Relaxed structures: P21/m Zn3Mo2O9(001) on Fd-3m Ge(111)

1 cell of Zn3Mo2O9(001) on 4 of Ge(111), with [010] along [1-21]; the film is strained by +3.6% and −2.3% in the plane and −0.3% along its normal. The learned potential PET-MAD placed the film on the substrate, for up to three pairs of terminations. DFT then relaxed up to 6 Å on each side of the interface, with the rest of the substrate held and the rest of the film rigid, and the same atoms of each slab alone.

The interface (56 Ge, 4 H, 12 Mo, 54 O and 18 Zn atoms), relaxed in r2SCAN+rVV10:
144
Lattice="0 6.9296 0 -8.0016 0 0 0 0 60.48" pbc="T T F"
H -5.991 1.156 7.908
H -1.99 1.156 7.908
H -7.991 4.621 7.908
H -3.99 4.621 7.908
Ge -5.992 1.157 9.449
Ge -1.992 1.157 9.449
Ge -7.993 4.622 9.449
Ge -3.992 4.622 9.449
Ge -7.994 2.312 10.229
Ge -3.993 2.312 10.229
Ge -5.993 5.776 10.229
Ge -1.992 5.776 10.229
Ge -7.994 2.311 12.673
Ge -3.993 2.311 12.673
Ge -5.994 5.775 12.673
Ge -1.993 5.775 12.673
Ge -7.995 0.001 13.496
Ge -3.994 0.001 13.496
Ge -5.994 3.465 13.496
Ge -1.994 3.465 13.496
Ge -4.001 0 15.945
Ge 0 0 15.945
Ge -6.001 3.465 15.945
Ge -2 3.465 15.945
Ge -6.001 1.155 16.761
Ge -2 1.155 16.761
Ge -4.001 4.62 16.761
Ge 0 4.62 16.761
Ge -6.001 1.155 19.211
Ge -2 1.155 19.211
Ge -4.001 4.62 19.211
Ge 0 4.62 19.211
Ge -4.001 2.31 20.028
Ge 0 2.31 20.028
Ge -6.001 5.775 20.028
Ge -2 5.775 20.028
Ge -4.001 2.31 22.478
Ge 0 2.31 22.478
Ge -6.001 5.775 22.478
Ge -2 5.775 22.478
Ge -4.001 0 23.294
Ge 0 0 23.294
Ge -6.001 3.465 23.294
Ge -2 3.465 23.294
Ge -4 0.026 25.734
Ge -6.033 3.457 25.742
Ge -1.988 3.473 25.74
Ge -7.984 6.928 25.764
Ge -4.019 4.622 26.461
Ge -5.987 1.156 26.612
Ge -1.99 1.159 26.558
Ge -0.007 4.617 26.624
Ge -4.084 4.654 28.871
Ge -1.911 1.186 29.012
Ge -5.997 1.092 29.086
Ge -7.959 4.564 29.103
Ge -2.062 5.747 29.646
Ge -3.962 2.363 29.67
Ge -7.936 2.257 29.985
Ge -5.974 5.718 29.957
O -3.826 2.807 31.498
O -2.461 5.796 31.451
Zn -0.315 2.083 32.322
Zn -5.837 5.844 32.326
O -4.815 0.579 32.836
O -1.954 0.986 32.895
O -1.33 3.735 32.865
Mo -1.442 5.479 32.95
O -7.786 6.069 32.855
Mo -3.563 1.764 32.971
O -5.029 5.104 33.929
O -7.455 2.031 34.047
O -3.773 2.566 34.508
O -2.084 5.726 34.575
Mo -5.086 5.569 35.633
Mo -7.936 2.131 35.739
O -6.803 5.711 35.991
O -4.271 0.162 36.065
O -0.884 3.583 36.12
Zn -0.747 5.642 36.052
O -0.969 0.776 36.225
Zn -4.484 2.192 36.327
O -6.433 2.119 36.648
O -4.335 4.286 36.604
Zn -2.449 0.413 37.843
Zn -2.45 3.875 37.838
O -1.659 5.614 37.795
O -3.245 2.14 37.885
O -6.469 5.632 39.035
O -0.719 0.748 39.277
O -0.751 3.558 39.3
Zn -0.415 5.612 39.337
O -3.969 0.077 39.456
O -3.968 4.187 39.457
Zn -4.269 2.14 39.584
O -6.228 2.132 39.782
Mo -4.942 5.603 39.918
Mo -7.971 2.149 40.057
O -0.609 5.614 41.285
O -3.594 2.147 41.431
O -5.273 5.612 41.644
O -0.26 2.14 41.788
Mo -0.896 5.607 43.017
Mo -3.924 2.156 43.156
O -2.639 5.629 43.294
Zn -4.598 5.617 43.492
O -4.895 0.752 43.621
O -4.903 3.571 43.618
Zn -0.45 2.142 43.736
O -0.146 0.076 43.796
O -0.117 4.196 43.771
O -2.398 2.119 44.041
Zn -6.415 0.413 45.237
Zn -6.417 3.875 45.231
O -5.626 5.614 45.189
O -7.211 2.14 45.279
O -2.434 5.632 46.428
O -4.685 0.748 46.671
O -4.717 3.558 46.693
Zn -4.381 5.612 46.731
O -7.935 0.077 46.85
O -7.934 4.187 46.85
Zn -0.233 2.14 46.978
O -2.193 2.132 47.175
Mo -0.907 5.603 47.312
Mo -3.936 2.149 47.45
O -4.597 5.626 48.677
O -7.465 2.132 48.791
O -1.244 5.601 49.03
O -4.219 2.13 49.175
Mo -4.891 5.607 50.401
Mo -7.801 2.139 50.511
O -6.622 5.596 50.699
Zn -0.561 5.604 50.899
O -0.767 0.725 50.974
O -0.771 3.552 50.966
O -4.146 0.082 51.182
Zn -4.375 2.138 51.156
O -4.134 4.193 51.155
O -6.301 2.14 51.418
Zn -2.378 0.406 52.38
Zn -2.376 3.87 52.377
O -3.002 2.139 52.541
O -1.737 5.603 52.463

The strained slab of P21/m Zn3Mo2O9(001) alone (12 Mo, 54 O and 18 Zn atoms), relaxed in r2SCAN+rVV10:
84
Lattice="0 6.9296 0 -8.0016 0 0 0 0 34.56" pbc="T T F"
O -2.538 5.604 6.833
O -0.124 0.192 7.089
O -4.774 0.637 7.088
O -4.774 3.64 7.088
O -0.124 4.084 7.077
Zn -4.409 5.603 7.304
O -2.369 2.139 7.543
Zn -0.429 2.139 7.48
Mo -0.938 5.601 7.565
Mo -4.113 2.138 7.793
O -7.616 2.151 9.242
O -4.692 5.601 9.204
O -1.137 5.592 9.311
O -4.38 2.138 9.532
Mo -4.985 5.601 10.923
Mo -7.965 2.136 10.961
O -6.722 5.6 11.191
Zn -0.68 5.603 11.232
O -0.962 0.727 11.375
O -0.949 3.547 11.403
Zn -4.482 2.134 11.504
O -4.189 0.088 11.635
O -4.191 4.182 11.636
O -6.432 2.116 11.827
Zn -2.447 0.409 13.023
Zn -2.449 3.872 13.017
O -1.658 5.611 12.974
O -3.243 2.136 13.064
O -6.468 5.628 14.214
O -0.717 0.744 14.456
O -0.749 3.554 14.479
Zn -0.413 5.609 14.516
O -3.967 0.073 14.635
O -3.966 4.183 14.636
Zn -4.267 2.136 14.764
O -6.226 2.128 14.961
Mo -4.941 5.599 15.097
Mo -7.969 2.145 15.236
O -0.608 5.611 16.464
O -3.592 2.144 16.61
O -5.271 5.608 16.823
O -0.259 2.137 16.967
Mo -0.895 5.603 18.196
Mo -3.923 2.152 18.335
O -2.637 5.626 18.473
Zn -4.597 5.614 18.671
O -4.894 0.749 18.8
O -4.901 3.567 18.797
Zn -0.449 2.139 18.915
O -0.145 0.072 18.975
O -0.115 4.192 18.95
O -2.396 2.116 19.22
Zn -6.413 0.409 20.416
Zn -6.415 3.872 20.41
O -5.624 5.611 20.368
O -7.209 2.136 20.458
O -2.432 5.628 21.607
O -4.683 0.744 21.85
O -4.715 3.554 21.872
Zn -4.379 5.609 21.91
O -7.934 0.073 22.029
O -7.932 4.183 22.029
Zn -0.232 2.136 22.157
O -2.191 2.128 22.354
Mo -0.905 5.599 22.491
Mo -3.934 2.145 22.629
O -4.595 5.622 23.856
O -7.463 2.129 23.97
O -1.243 5.597 24.209
O -4.217 2.126 24.355
Mo -4.889 5.603 25.58
Mo -7.8 2.135 25.69
O -6.621 5.593 25.878
O -0.769 3.549 26.145
Zn -0.559 5.6 26.078
O -0.765 0.721 26.153
Zn -4.373 2.134 26.335
O -4.132 4.189 26.334
O -4.144 0.079 26.361
O -6.299 2.137 26.597
Zn -2.376 0.402 27.559
Zn -2.374 3.866 27.556
O -1.736 5.599 27.642
O -3 2.136 27.721

The interface (56 Ge, 4 H, 12 Mo, 54 O and 18 Zn atoms), relaxed in r2SCAN+rVV10:
144
Lattice="0 6.9296 0 -8.0016 0 0 0 0 60.48" pbc="T T F"
H -5.991 1.156 7.396
H -1.99 1.156 7.396
H -7.991 4.621 7.396
H -3.99 4.621 7.396
Ge -5.992 1.157 8.938
Ge -1.992 1.157 8.938
Ge -7.993 4.622 8.938
Ge -3.992 4.622 8.938
Ge -7.994 2.312 9.717
Ge -3.993 2.312 9.717
Ge -5.993 5.776 9.717
Ge -1.992 5.776 9.717
Ge -7.994 2.311 12.162
Ge -3.993 2.311 12.162
Ge -5.994 5.775 12.162
Ge -1.993 5.775 12.162
Ge -7.995 0.001 12.984
Ge -3.994 0.001 12.984
Ge -5.994 3.465 12.984
Ge -1.994 3.465 12.984
Ge -4.001 0 15.433
Ge 0 0 15.433
Ge -6.001 3.465 15.433
Ge -2 3.465 15.433
Ge -6.001 1.155 16.25
Ge -2 1.155 16.25
Ge -4.001 4.62 16.25
Ge 0 4.62 16.25
Ge -6.001 1.155 18.7
Ge -2 1.155 18.7
Ge -4.001 4.62 18.7
Ge 0 4.62 18.7
Ge -4.001 2.31 19.517
Ge 0 2.31 19.517
Ge -6.001 5.775 19.517
Ge -2 5.775 19.517
Ge -4.001 2.31 21.967
Ge 0 2.31 21.967
Ge -6.001 5.775 21.967
Ge -2 5.775 21.967
Ge -4.001 0 22.783
Ge 0 0 22.783
Ge -6.001 3.465 22.783
Ge -2 3.465 22.783
Ge -5.994 3.432 25.222
Ge -1.992 3.506 25.23
Ge -7.983 6.908 25.243
Ge -4.034 0.029 25.261
Ge -1.979 1.183 25.977
Ge -4.03 4.628 26.041
Ge -7.952 4.577 26.079
Ge -6.045 1.156 26.169
Ge -1.921 1.21 28.405
Ge -7.895 4.505 28.548
Ge -4.138 4.656 28.497
Ge -6.167 1.109 28.687
Ge -1.969 5.737 28.857
Ge -4.019 2.265 29.079
Ge -6.053 5.757 29.636
Ge -0.127 2.301 29.73
O -1.71 5.898 30.674
O -3.661 2.325 30.93
Zn -5.675 5.757 32.094
Zn -0.54 2.325 32.281
O -5.843 0.902 32.384
Mo -4.768 2.311 32.374
O -5.891 3.684 32.369
Mo -1.986 5.785 32.413
O -3.733 5.735 32.554
O -1.164 4.282 32.892
O -1.197 0.332 33
O -3.793 2.33 33.783
O -6.311 5.771 34.039
O -7.793 2.31 34.138
Zn -7.043 0.565 34.281
Zn -7.035 4.048 34.288
O -3 5.794 35.236
Zn -4.958 5.776 35.54
O -5.349 0.871 35.632
O -5.343 3.75 35.632
O -0.496 0.264 35.788
Zn -0.88 2.311 35.821
O -0.523 4.362 35.76
O -2.766 2.299 36.232
Mo -1.499 5.784 36.171
Mo -4.528 2.308 36.31
O -5.168 5.772 37.538
O -0.151 2.31 37.684
O -1.83 5.775 37.897
O -4.819 2.317 38.041
Mo -5.455 5.779 39.27
Mo -0.482 2.301 39.409
O -7.198 5.757 39.547
Zn -1.156 5.769 39.745
O -1.46 0.886 39.87
O -1.452 3.705 39.874
O -4.675 0.261 40.024
Zn -5.009 2.314 39.989
O -4.705 4.381 40.049
O -6.957 2.337 40.294
O -2.183 5.772 41.442
Zn -2.974 0.582 41.484
O -3.768 2.317 41.532
Zn -2.972 4.044 41.49
O -6.993 5.755 42.681
O -1.274 0.899 42.946
O -1.242 3.709 42.924
Zn -0.938 5.774 42.984
O -4.491 0.27 43.103
O -4.492 4.38 43.103
Zn -4.792 2.317 43.231
O -6.751 2.325 43.428
Mo -5.466 5.784 43.565
Mo -0.493 2.308 43.703
O -1.133 5.772 44.931
O -4.117 2.31 45.078
O -5.796 5.775 45.291
O -0.784 2.317 45.434
Mo -1.42 5.779 46.663
Mo -4.448 2.301 46.803
O -3.163 5.757 46.941
Zn -5.129 5.764 47.111
O -5.407 0.888 47.269
O -5.409 3.712 47.276
O -0.672 0.26 47.433
Zn -0.956 2.321 47.365
O -0.663 4.377 47.434
O -2.91 2.304 47.676
O -6.155 5.774 48.799
O -7.716 2.311 48.901
Zn -6.924 0.577 48.991
Zn -6.903 4.034 49.01
Zn -4.727 5.78 50.13
O -2.838 5.774 50.146
O -5.197 0.807 50.414
Zn -0.903 2.311 50.449
O -5.197 3.818 50.421
O -0.357 0.351 50.64
O -0.355 4.271 50.645
O -2.704 2.307 50.989
Mo -1.299 5.775 51.05
Mo -4.479 2.31 51.155
O -1.661 5.78 52.692
O -4.862 2.312 52.792

The strained slab of P21/m Zn3Mo2O9(001) alone (12 Mo, 54 O and 18 Zn atoms), relaxed in r2SCAN+rVV10:
84
Lattice="0 6.9296 0 -8.0016 0 0 0 0 35.84" pbc="T T F"
O -1.181 5.781 6.618
O -4.345 2.31 6.718
Mo -1.551 5.777 8.259
Mo -4.719 2.312 8.358
O -3.325 5.776 8.423
O -5.668 0.813 8.769
O -5.668 3.812 8.765
O -0.828 0.345 9.002
O -0.827 4.276 8.995
Zn -5.126 5.778 8.96
O -3.187 2.312 9.274
Zn -1.3 2.311 9.303
Zn -7.11 0.575 10.423
Zn -7.112 4.05 10.412
O -6.309 5.775 10.509
O -7.865 2.313 10.614
O -3.105 5.785 11.72
O -5.361 0.9 11.975
O -5.349 3.714 11.967
Zn -5.059 5.772 12.043
O -0.598 0.258 12.136
O -0.608 4.371 12.13
Zn -0.89 2.316 12.305
O -2.851 2.301 12.469
Mo -1.571 5.782 12.603
Mo -4.6 2.306 12.741
O -5.239 5.77 13.97
O -0.223 2.308 14.116
O -1.901 5.773 14.329
O -4.891 2.315 14.472
Mo -5.527 5.778 15.701
Mo -0.553 2.299 15.841
O -7.269 5.755 15.979
Zn -1.227 5.768 16.177
O -1.531 0.884 16.302
O -1.524 3.703 16.305
Zn -5.081 2.313 16.42
O -4.747 0.259 16.456
O -4.777 4.379 16.481
O -7.028 2.336 16.726
Zn -3.045 0.58 17.916
Zn -3.044 4.042 17.922
O -2.254 5.77 17.873
O -3.84 2.315 17.963
O -7.064 5.753 19.113
O -1.345 0.897 19.378
O -1.314 3.707 19.355
Zn -1.01 5.772 19.415
O -4.563 0.268 19.535
O -4.564 4.378 19.535
Zn -4.864 2.315 19.663
O -6.823 2.323 19.86
Mo -5.537 5.782 19.997
Mo -0.564 2.306 20.135
O -1.204 5.77 21.363
O -4.189 2.308 21.51
O -5.867 5.773 21.722
O -0.855 2.315 21.866
Mo -1.491 5.778 23.095
Mo -4.519 2.299 23.235
O -3.234 5.755 23.372
Zn -5.2 5.762 23.543
O -5.479 0.886 23.701
O -5.48 3.71 23.707
Zn -1.028 2.319 23.797
O -0.744 0.259 23.864
O -0.734 4.375 23.866
O -2.981 2.303 24.108
O -6.226 5.772 25.23
O -7.787 2.309 25.333
Zn -6.995 0.576 25.422
Zn -6.975 4.032 25.441
Zn -4.798 5.778 26.562
O -2.91 5.772 26.578
O -5.269 0.806 26.846
Zn -0.974 2.309 26.881
O -5.269 3.817 26.852
O -0.429 0.349 27.072
O -0.426 4.269 27.076
O -2.775 2.306 27.421
Mo -1.371 5.774 27.482
Mo -4.55 2.308 27.587
O -1.732 5.778 29.124
O -4.934 2.31 29.224

The interface (56 Ge, 4 H, 12 Mo, 54 O and 18 Zn atoms), relaxed in r2SCAN+rVV10:
144
Lattice="0 6.9296 0 -8.0016 0 0 0 0 60.48" pbc="T T F"
H -5.991 1.156 7.867
H -1.99 1.156 7.867
H -7.991 4.621 7.867
H -3.99 4.621 7.867
Ge -5.992 1.157 9.409
Ge -1.992 1.157 9.409
Ge -7.993 4.622 9.409
Ge -3.992 4.622 9.409
Ge -7.994 2.312 10.188
Ge -3.993 2.312 10.188
Ge -5.993 5.776 10.188
Ge -1.992 5.776 10.188
Ge -7.994 2.311 12.633
Ge -3.993 2.311 12.633
Ge -5.994 5.775 12.633
Ge -1.993 5.775 12.633
Ge -7.995 0.001 13.455
Ge -3.994 0.001 13.455
Ge -5.994 3.465 13.455
Ge -1.994 3.465 13.455
Ge -4.001 0 15.904
Ge 0 0 15.904
Ge -6.001 3.465 15.904
Ge -2 3.465 15.904
Ge -6.001 1.155 16.721
Ge -2 1.155 16.721
Ge -4.001 4.62 16.721
Ge 0 4.62 16.721
Ge -6.001 1.155 19.171
Ge -2 1.155 19.171
Ge -4.001 4.62 19.171
Ge 0 4.62 19.171
Ge -4.001 2.31 19.988
Ge 0 2.31 19.988
Ge -6.001 5.775 19.988
Ge -2 5.775 19.988
Ge -4.001 2.31 22.438
Ge 0 2.31 22.438
Ge -6.001 5.775 22.438
Ge -2 5.775 22.438
Ge -4.001 0 23.254
Ge 0 0 23.254
Ge -6.001 3.465 23.254
Ge -2 3.465 23.254
Ge -4.02 0.025 25.713
Ge -6.028 3.454 25.711
Ge -1.956 3.482 25.715
Ge -7.996 6.914 25.716
Ge -4 4.609 26.431
Ge -1.994 1.159 26.506
Ge -6.028 1.149 26.575
Ge -7.977 4.626 26.634
Ge -4.071 4.688 28.871
Ge -6.172 1.082 29.048
Ge -1.882 1.249 28.982
Ge -7.813 4.541 29.143
Ge -4.089 2.284 29.49
Ge -1.934 5.755 29.502
Ge -5.877 5.788 30.159
Ge -7.999 2.299 30.255
O -3.963 2.358 31.487
O -2.407 5.823 31.456
Zn -3.183 0.628 31.77
Zn -3.266 4.125 31.76
O -7.305 5.844 32.881
O -1.63 3.789 33.031
Zn -1.194 5.805 33.031
O -4.703 0.367 33.131
O -1.63 0.899 33.089
Zn -5.14 2.342 33.232
O -4.728 4.324 33.154
Mo -5.675 5.822 33.494
O -7.049 2.357 33.577
Mo -0.801 2.358 33.714
O -1.37 5.796 34.971
O -4.392 2.341 35.105
O -5.85 5.822 35.232
O -1.11 2.386 35.433
Mo -1.683 5.825 36.687
Mo -4.711 2.347 36.827
O -3.426 5.803 36.965
Zn -5.386 5.815 37.163
O -5.69 0.932 37.288
O -5.682 3.75 37.291
O -0.904 0.307 37.441
Zn -1.237 2.36 37.406
O -0.933 4.426 37.467
O -3.185 2.383 37.712
Zn -7.204 0.627 38.902
O -7.998 2.363 38.949
Zn -7.202 4.09 38.907
O -6.413 5.818 38.859
O -3.221 5.8 40.099
O -5.472 3.755 40.341
O -5.504 0.945 40.364
Zn -5.168 5.82 40.401
O -0.719 0.316 40.521
O -0.721 4.426 40.52
Zn -1.02 2.362 40.649
O -2.98 2.371 40.846
Mo -1.694 5.83 40.982
Mo -4.723 2.354 41.121
O -5.363 5.818 42.349
O -0.346 2.355 42.495
O -2.024 5.821 42.708
O -5.014 2.362 42.852
Mo -5.65 5.825 44.081
Mo -0.676 2.347 44.22
O -7.392 5.803 44.358
Zn -1.35 5.815 44.556
O -1.654 0.932 44.682
O -1.647 3.75 44.685
O -4.87 0.307 44.835
Zn -5.204 2.36 44.8
O -4.9 4.426 44.86
O -7.151 2.383 45.105
Zn -3.168 0.627 46.295
O -3.963 2.363 46.343
Zn -3.167 4.09 46.301
O -2.377 5.818 46.253
O -7.187 5.8 47.492
O -1.419 0.934 47.672
O -1.422 3.773 47.684
Zn -1.138 5.819 47.82
O -4.675 0.303 47.915
O -4.66 4.407 47.946
O -6.895 2.354 48.121
Zn -4.935 2.355 48.087
Mo -0.631 2.352 48.389
Mo -5.653 5.818 48.357
O -1.256 5.823 49.796
O -4.477 2.34 50.005
O -0.915 2.345 50.108
O -6.005 5.837 50.076
Mo -1.503 5.821 51.538
Mo -4.679 2.352 51.75
Zn -5.186 5.82 51.833
O -3.244 5.822 51.813
Zn -1.207 2.356 52.006
O -0.84 0.395 52.236
O -5.487 0.832 52.24
O -5.489 3.876 52.222
O -0.839 4.315 52.233
O -3.077 2.36 52.479

The strained slab of P21/m Zn3Mo2O9(001) alone (12 Mo, 54 O and 18 Zn atoms), relaxed in r2SCAN+rVV10:
84
Lattice="0 6.9296 0 -8.0016 0 0 0 0 34.56" pbc="T T F"
O -2.587 5.822 6.824
O -3.861 2.355 6.9
Zn -3.21 0.626 7.017
Zn -3.21 4.087 7.014
O -7.295 5.824 7.952
O -1.465 0.947 8.231
O -1.456 3.765 8.208
Zn -1.222 5.821 8.218
O -4.816 0.3 8.404
O -4.819 4.409 8.394
Zn -5.028 2.355 8.471
O -6.969 2.353 8.685
Mo -5.793 5.819 8.859
Mo -0.7 2.36 8.982
O -1.356 5.811 10.202
O -4.356 2.352 10.346
O -6.122 5.809 10.581
O -1.006 2.377 10.703
Mo -1.656 5.829 11.928
Mo -4.684 2.35 12.068
O -3.398 5.806 12.205
Zn -5.358 5.819 12.403
O -5.662 0.935 12.529
O -5.654 3.754 12.532
Zn -1.21 2.364 12.647
O -0.876 0.31 12.682
O -0.905 4.43 12.707
O -3.157 2.387 12.952
Zn -7.176 0.631 14.142
Zn -7.174 4.093 14.148
O -6.385 5.821 14.1
O -7.97 2.366 14.19
O -3.193 5.804 15.339
O -5.476 0.948 15.604
O -5.444 3.758 15.582
Zn -5.14 5.823 15.642
O -0.692 0.319 15.761
O -0.693 4.429 15.761
Zn -0.993 2.366 15.889
O -2.952 2.374 16.086
Mo -1.666 5.833 16.223
Mo -4.695 2.357 16.361
O -5.335 5.821 17.59
O -0.318 2.359 17.736
O -1.996 5.824 17.949
O -4.986 2.366 18.092
Mo -5.622 5.829 19.321
Mo -0.648 2.35 19.461
O -7.365 5.806 19.599
Zn -1.323 5.819 19.797
O -1.627 0.935 19.922
O -1.619 3.754 19.925
Zn -5.176 2.364 20.04
O -4.842 0.31 20.076
O -4.872 4.43 20.101
O -7.124 2.387 20.346
Zn -3.14 0.631 21.536
Zn -3.139 4.093 21.542
O -2.35 5.821 21.494
O -3.935 2.366 21.583
O -7.16 5.804 22.733
O -1.392 0.938 22.912
O -1.394 3.777 22.924
Zn -1.11 5.823 23.061
O -4.647 0.306 23.155
O -4.632 4.411 23.186
Zn -4.907 2.359 23.328
O -6.867 2.358 23.361
Mo -0.603 2.355 23.63
Mo -5.625 5.822 23.598
O -1.228 5.826 25.036
O -4.449 2.344 25.245
O -0.888 2.349 25.349
O -5.977 5.84 25.317
Mo -1.475 5.824 26.779
Mo -4.651 2.355 26.991
Zn -5.158 5.823 27.074
O -3.216 5.825 27.054
Zn -1.179 2.36 27.246
O -0.812 0.398 27.477
O -5.459 0.836 27.481
O -5.462 3.879 27.463
O -0.811 4.319 27.473
O -3.05 2.363 27.72
